Relaxed structures: Fm-3m VN(100) on R3m Sb2TeSe2(0001)

5 cells of VN(100) on 3 of Sb2TeSe2(0001), with [001] along [1-210]; the film is strained by +4.3% and +0.3% in the plane and −1.0% along its normal. The learned potential PET-MAD placed the film on the substrate, for up to three pairs of terminations. DFT then relaxed up to 6 Å on each side of the interface, with the rest of the substrate held and the rest of the film rigid, and the same atoms of each slab alone.

The interface (30 N, 18 Sb, 18 Se, 9 Te and 30 V atoms), relaxed in r2SCAN+rVV10:
105
Lattice="4.1135 0 0 -2.0567 10.6871 0 0 0 53.76" pbc="T T F"
Se 0.005 2.375 6.94
Se 2.062 5.937 6.94
Se 0.005 9.499 6.94
Sb 0.002 -0.001 8.435
Sb 2.059 3.562 8.435
Sb 0.002 7.124 8.435
Se 2.062 1.19 10.266
Se 0.006 4.752 10.266
Se 2.062 8.315 10.266
Sb 0 2.375 12.115
Sb 2.057 5.937 12.115
Sb 0 9.5 12.115
Te 0 0 13.884
Te 2.057 3.562 13.884
Te 0 7.125 13.884
Se 2.057 1.188 16.873
Se 0 4.75 16.873
Se 2.057 8.312 16.873
Sb 0 2.375 18.379
Sb 2.057 5.937 18.379
Sb 0 9.5 18.379
Se 0 0 20.186
Se 2.057 3.562 20.186
Se 0 7.125 20.186
Sb 2.057 1.188 22.034
Sb 0 4.75 22.034
Sb 2.057 8.312 22.034
Te 0 2.375 23.803
Te 2.057 5.937 23.803
Te 0 9.5 23.803
Se 0 0 26.792
Se 2.057 3.562 26.792
Se 0 7.125 26.792
Sb 2.057 1.188 28.298
Sb 0 4.75 28.298
Sb 2.057 8.312 28.298
Se 2.057 5.954 30.14
Se -0.008 9.499 30.099
Se 0.002 2.377 30.2
Sb 0 0.037 31.89
Sb 2.047 3.578 31.979
Sb -0.001 7.125 32.029
Te 2.042 1.188 33.688
Te -0.002 4.79 33.796
Te 2.055 8.304 33.795
N 2.119 1.163 36.714
N -0.002 3.137 36.687
N 2.056 5.223 36.748
N 0.004 7.753 36.68
N 2.067 9.891 36.672
V 0.079 5.051 36.829
V 2.088 7.968 36.793
V -0.011 9.891 36.907
V 0.1 1.168 36.963
V 2.022 3.123 36.951
V -0.087 7.707 38.596
V 0.129 3.481 38.741
N -0.055 5.532 38.719
N 2.014 7.489 38.716
V 2.171 9.582 38.741
N 0.03 1.119 38.83
V 2.038 1.13 38.817
N 2.153 3.229 38.822
V 1.955 5.348 38.775
N 0.085 9.759 38.796
N -0.044 7.524 40.748
N 2.163 1.052 40.828
N 0.002 3.361 40.77
N 2.118 5.351 40.801
V 0.11 5.576 40.779
V 1.977 7.444 40.84
N 2.098 9.621 40.8
V 0.154 1.336 40.87
V 2.002 3.106 40.853
V 0.08 9.468 40.859
N 0.043 1.139 42.801
V 2.1 1.139 42.801
V 0.043 3.276 42.801
N 2.1 3.276 42.801
N 0.043 5.413 42.801
V 2.1 5.413 42.801
V 0.043 7.551 42.801
N 2.1 7.551 42.801
N 0.043 9.688 42.801
V 2.1 9.688 42.801
N 2.105 1.145 44.821
N 0.048 3.283 44.821
N 2.105 5.42 44.821
N 0.048 7.558 44.821
N 2.105 9.695 44.821
V 0.048 1.147 44.901
V 2.104 3.284 44.901
V 0.048 5.421 44.901
V 2.104 7.559 44.901
V 0.048 9.696 44.901
V 2.101 1.136 46.699
V 0.045 3.274 46.699
V 2.101 5.411 46.699
V 0.045 7.549 46.699
V 2.101 9.686 46.699
N 0.048 1.141 46.923
N 2.105 3.278 46.923
N 0.048 5.415 46.923
N 2.105 7.553 46.923
N 0.048 9.69 46.923

The strained slab of Fm-3m VN(100) alone (30 N and 30 V atoms), relaxed in r2SCAN+rVV10:
60
Lattice="4.1135 0 0 -2.0567 10.6871 0 0 0 24" pbc="T T F"
N 2.056 1.107 6.85
N 0.016 3.103 6.813
N 2.047 5.086 6.853
N 0.009 7.175 6.941
N 2.055 9.701 6.956
V -0.034 1.139 7.144
V 2.084 3.103 7.132
V -0.036 5.066 7.12
V 2.104 6.995 7.127
V 0.056 9.89 7.124
V 2.173 0.811 8.934
V -0.089 7.182 8.938
N 0.086 1.022 9.037
V 0.009 3.095 8.958
N 2.09 3.119 9.007
N 0.103 5.155 9.006
V 2.19 5.316 8.956
N 2.022 7.448 8.993
N -0.022 9.42 8.973
V 2.016 9.593 9.019
N 2.123 0.907 10.988
N -0.045 3.218 11.008
N 2.069 5.281 11.019
N 0.092 7.394 10.995
V -0.036 9.411 11.007
N 2.058 9.61 11.028
V 0.119 1.198 11.1
V 1.96 2.96 11.096
V -0.031 5.39 11.065
V 2.186 7.547 11.058
N 0.019 0.935 13.021
V 2.076 0.935 13.021
V 0.019 3.073 13.021
N 2.076 3.073 13.021
N 0.019 5.21 13.021
V 2.076 5.21 13.021
V 0.019 7.348 13.021
N 2.076 7.348 13.021
N 0.019 9.485 13.021
V 2.076 9.485 13.021
N 2.081 0.942 15.041
N 0.024 3.08 15.041
N 2.081 5.217 15.041
N 0.024 7.355 15.041
N 2.081 9.492 15.041
V 0.023 0.943 15.121
V 2.08 3.081 15.121
V 0.023 5.218 15.121
V 2.08 7.356 15.121
V 0.023 9.493 15.121
V 2.077 0.933 16.919
V 0.02 3.071 16.919
V 2.077 5.208 16.919
V 0.02 7.346 16.919
V 2.077 9.483 16.919
N 0.024 0.937 17.143
N 2.081 3.075 17.143
N 0.024 5.212 17.143
N 2.081 7.35 17.143
N 0.024 9.487 17.143
